Relaxed crystal structures

Y4GaGe3 (Pmm2), relaxed in r2SCAN:
{"group": "Pmm2", "cell": {"a": 3.962, "b": 4.316, "c": 10.753}, "sites": [["Y", "1a", 0, 0, 0], ["Y", "1b", 0, 0.5, 0.4989], ["Y", "1c", 0.5, 0, 0.2765], ["Y", "1d", 0.5, 0.5, 0.777], ["Ga", "1a", 0, 0, 0.7169], ["Ge", "1b", 0, 0.5, 0.2231], ["Ge", "1c", 0.5, 0, 0.5582], ["Ge", "1d", 0.5, 0.5, 0.0551]]}

Y8Ge5Sb (I-4), relaxed in r2SCAN:
{"group": "I-4", "cell": {"a": 8.946, "c": 8.841}, "sites": [["Y", "8g", 0.0645, 0.3123, 0.9366], ["Y", "8g", 0.0685, 0.1733, 0.3133], ["Ge", "2a", 0, 0, 0], ["Ge", "8g", 0.129, 0.2502, 0.6244], ["Sb", "2c", 0, 0.5, 0.25]]}

Y10Ge3Bi3 (P-62m), relaxed in r2SCAN:
{"group": "P-62m", "cell": {"a": 8.823, "c": 6.444}, "sites": [["Y", "3f", 0.2442, 0, 0], ["Y", "3g", 0.7581, 0, 0.5], ["Y", "4h", "1/3", "2/3", 0.2383], ["Ge", "3f", 0.6135, 0, 0], ["Bi", "3g", 0.3947, 0, 0.5]]}

Y2PdGe (P21/m), relaxed in r2SCAN:
{"group": "P2_1/m", "cell": {"a": 5.837, "b": 4.316, "c": 7.775, "beta": 110}, "sites": [["Y", "2e", 0.2224, 0.25, 0.4406], ["Y", "2e", 0.2234, 0.25, 0.918], ["Pd", "2e", 0.6477, 0.25, 0.2877], ["Ge", "2e", 0.6737, 0.25, 0.7942]]}

Y2PdGe (Amm2), relaxed in r2SCAN:
{"group": "Amm2", "cell": {"a": 4.296, "b": 3.916, "c": 10.868}, "sites": [["Y", "2a", 0, 0, 0.139], ["Y", "2b", 0.5, 0, 0.8626], ["Pd", "2a", 0, 0, 0.4209], ["Ge", "2b", 0.5, 0, 0.583]]}

Y2IrGe (P21/m), relaxed in r2SCAN:
{"group": "P2_1/m", "cell": {"a": 5.811, "b": 4.1, "c": 8.07, "beta": 111.1}, "sites": [["Y", "2e", 0.1853, 0.25, 0.4108], ["Y", "2e", 0.7291, 0.25, 0.9445], ["Ir", "2e", 0.14, 0.25, 0.7859], ["Ge", "2e", 0.6275, 0.25, 0.2928]]}

Y2IrGe (Amm2), relaxed in r2SCAN:
{"group": "Amm2", "cell": {"a": 4.06, "b": 4.098, "c": 10.692}, "sites": [["Y", "2a", 0, 0, 0.139], ["Y", "2b", 0.5, 0, 0.8589], ["Ir", "2a", 0, 0, 0.4171], ["Ge", "2b", 0.5, 0, 0.5692]]}

Y2RhGe (Amm2), relaxed in r2SCAN:
{"group": "Amm2", "cell": {"a": 4.104, "b": 4.059, "c": 10.666}, "sites": [["Y", "2a", 0, 0, 0.139], ["Y", "2b", 0.5, 0, 0.8605], ["Rh", "2a", 0, 0, 0.4194], ["Ge", "2b", 0.5, 0, 0.5724]]}
